Relaxed structures from a DFT study of Si (Fd-3m); in shear on (001) along [100]

They can include metastable forms, forms that only their symmetry keeps from distorting, and reference structures, such as a clean host or a free molecule. Many lattices were held, and may come from another functional.

The crystal (Si), relaxed in r2SCAN with its shear strain held at 1.4% and its other strains free:
{"group": "C2/c", "cell": {"a": 5.44, "b": 5.44, "c": 3.82, "beta": 134.59}, "sites": [["Si", "4e", 0, 0.1259, 0.75]]}

The crystal (Si), relaxed in r2SCAN with its shear strain held at 3.5% and its other strains free:
{"group": "C2/c", "cell": {"a": 5.437, "b": 5.438, "c": 3.781, "beta": 133.94}, "sites": [["Si", "4e", 0, 0.1272, 0.75]]}

The crystal (Si), relaxed in r2SCAN with its shear strain held at 7% and its other strains free:
{"group": "C2/c", "cell": {"a": 5.432, "b": 5.43, "c": 3.718, "beta": 132.79}, "sites": [["Si", "4e", 0, 0.1294, 0.75]]}

The crystal (Si), relaxed in r2SCAN with its shear strain held at 10.5% and its other strains free:
{"group": "C2/c", "cell": {"a": 5.422, "b": 5.417, "c": 3.659, "beta": 131.52}, "sites": [["Si", "4e", 0, 0.1318, 0.75]]}

The crystal (Si), relaxed in r2SCAN with its shear strain held at 14% and its other strains free:
{"group": "C2/c", "cell": {"a": 5.408, "b": 5.392, "c": 3.601, "beta": 130.18}, "sites": [["Si", "4e", 0, 0.1348, 0.75]]}

The crystal (Si), relaxed in r2SCAN with its shear strain held at 17.5% and its other strains free:
{"group": "C2/c", "cell": {"a": 5.394, "b": 5.365, "c": 3.542, "beta": 128.84}, "sites": [["Si", "4e", 0, 0.138, 0.75]]}

The crystal (Si), relaxed in r2SCAN with its shear strain held at 21% and its other strains free:
{"group": "C2/c", "cell": {"a": 5.377, "b": 5.336, "c": 3.482, "beta": 127.44}, "sites": [["Si", "4e", 0, 0.1417, 0.75]]}

The crystal (Si), relaxed in r2SCAN with its shear strain held at 28% and its other strains free:
{"group": "C2/c", "cell": {"a": 5.348, "b": 5.269, "c": 3.347, "beta": 124.85}, "sites": [["Si", "4e", 0, 0.1515, 0.75]]}

The crystal (Si), relaxed in r2SCAN with its shear strain held at 31.5% and its other strains free:
{"group": "C2/c", "cell": {"a": 5.346, "b": 5.234, "c": 3.261, "beta": 123.85}, "sites": [["Si", "4e", 0, 0.1585, 0.75]]}

The crystal (Si), relaxed in r2SCAN with its shear strain held at 24.5% and its other strains free:
{"group": "C2/c", "cell": {"a": 5.36, "b": 5.302, "c": 3.418, "beta": 126.09}, "sites": [["Si", "4e", 0, 0.1461, 0.75]]}

The crystal (Si), relaxed in r2SCAN with its shear strain held at 25.62% and its other strains free:
{"group": "C2/c", "cell": {"a": 5.356, "b": 5.29, "c": 3.396, "beta": 125.68}, "sites": [["Si", "4e", 0, 0.1478, 0.75]]}

The crystal (Si), relaxed in PBEsol with its shear strain held at 1.4% and its other strains free:
{"group": "C2/c", "cell": {"a": 5.436, "b": 5.435, "c": 3.817, "beta": 134.59}, "sites": [["Si", "4e", 0, 0.126, 0.75]]}

The crystal (Si), relaxed in PBEsol with its shear strain held at 3.5% and its other strains free:
{"group": "C2/c", "cell": {"a": 5.433, "b": 5.433, "c": 3.778, "beta": 133.94}, "sites": [["Si", "4e", 0, 0.1274, 0.75]]}

The crystal (Si), relaxed in PBEsol with its shear strain held at 7% and its other strains free:
{"group": "C2/c", "cell": {"a": 5.427, "b": 5.422, "c": 3.715, "beta": 132.77}, "sites": [["Si", "4e", 0, 0.1299, 0.75]]}

The crystal (Si), relaxed in PBEsol with its shear strain held at 10.5% and its other strains free:
{"group": "C2/c", "cell": {"a": 5.418, "b": 5.4, "c": 3.655, "beta": 131.54}, "sites": [["Si", "4e", 0, 0.1329, 0.75]]}

The crystal (Si), relaxed in PBEsol with its shear strain held at 14% and its other strains free:
{"group": "C2/c", "cell": {"a": 5.407, "b": 5.372, "c": 3.595, "beta": 130.26}, "sites": [["Si", "4e", 0, 0.1363, 0.75]]}

The crystal (Si), relaxed in PBEsol with its shear strain held at 17.5% and its other strains free:
{"group": "C2/c", "cell": {"a": 5.39, "b": 5.34, "c": 3.534, "beta": 128.9}, "sites": [["Si", "4e", 0, 0.14, 0.75]]}

The crystal (Si), relaxed in PBEsol with its shear strain held at 21% and its other strains free:
{"group": "C2/c", "cell": {"a": 5.379, "b": 5.301, "c": 3.471, "beta": 127.61}, "sites": [["Si", "4e", 0, 0.1443, 0.75]]}

The crystal (Si), relaxed in PBEsol with its shear strain held at 24.5% and its other strains free:
{"group": "C2/c", "cell": {"a": 5.373, "b": 5.252, "c": 3.402, "beta": 126.44}, "sites": [["Si", "4e", 0, 0.1499, 0.75]]}

The crystal (Si), relaxed in PBEsol with its shear strain held at 28% and its other strains free:
{"group": "C2/c", "cell": {"a": 5.379, "b": 5.197, "c": 3.327, "beta": 125.42}, "sites": [["Si", "4e", 0, 0.1566, 0.75]]}

The crystal (Si), relaxed in PBEsol with its shear strain held at 22.33% and its other strains free:
{"group": "C2/c", "cell": {"a": 5.377, "b": 5.281, "c": 3.446, "beta": 127.16}, "sites": [["Si", "4e", 0, 0.1464, 0.75]]}

The crystal (Si), relaxed in RPBE with its shear strain held at 1.4% and its other strains free:
{"group": "C2/c", "cell": {"a": 5.497, "b": 5.497, "c": 3.861, "beta": 134.59}, "sites": [["Si", "4e", 0, 0.1259, 0.75]]}

The crystal (Si), relaxed in RPBE with its shear strain held at 3.5% and its other strains free:
{"group": "C2/c", "cell": {"a": 5.495, "b": 5.496, "c": 3.821, "beta": 133.94}, "sites": [["Si", "4e", 0, 0.1271, 0.75]]}

The crystal (Si), relaxed in RPBE with its shear strain held at 7% and its other strains free:
{"group": "C2/c", "cell": {"a": 5.49, "b": 5.489, "c": 3.758, "beta": 132.79}, "sites": [["Si", "4e", 0, 0.1293, 0.75]]}

The crystal (Si), relaxed in RPBE with its shear strain held at 10.5% and its other strains free:
{"group": "C2/c", "cell": {"a": 5.479, "b": 5.476, "c": 3.697, "beta": 131.52}, "sites": [["Si", "4e", 0, 0.1317, 0.75]]}

The crystal (Si), relaxed in RPBE with its shear strain held at 14% and its other strains free:
{"group": "C2/c", "cell": {"a": 5.463, "b": 5.452, "c": 3.638, "beta": 130.17}, "sites": [["Si", "4e", 0, 0.1346, 0.75]]}

The crystal (Si), relaxed in RPBE with its shear strain held at 17.5% and its other strains free:
{"group": "C2/c", "cell": {"a": 5.448, "b": 5.424, "c": 3.578, "beta": 128.82}, "sites": [["Si", "4e", 0, 0.1378, 0.75]]}

The crystal (Si), relaxed in RPBE with its shear strain held at 21% and its other strains free:
{"group": "C2/c", "cell": {"a": 5.428, "b": 5.393, "c": 3.517, "beta": 127.42}, "sites": [["Si", "4e", 0, 0.1416, 0.75]]}

The crystal (Si), relaxed in RPBE with its shear strain held at 28% and its other strains free:
{"group": "C2/c", "cell": {"a": 5.395, "b": 5.319, "c": 3.376, "beta": 124.83}, "sites": [["Si", "4e", 0, 0.1523, 0.75]]}

The crystal (Si), relaxed in RPBE with its shear strain held at 26.25% and its other strains free:
{"group": "C2/c", "cell": {"a": 5.4, "b": 5.337, "c": 3.416, "beta": 125.39}, "sites": [["Si", "4e", 0, 0.1489, 0.75]]}

The crystal (Si), relaxed in RPBE with its shear strain held at 24.5% and its other strains free:
{"group": "C2/c", "cell": {"a": 5.41, "b": 5.356, "c": 3.45, "beta": 126.07}, "sites": [["Si", "4e", 0, 0.1463, 0.75]]}
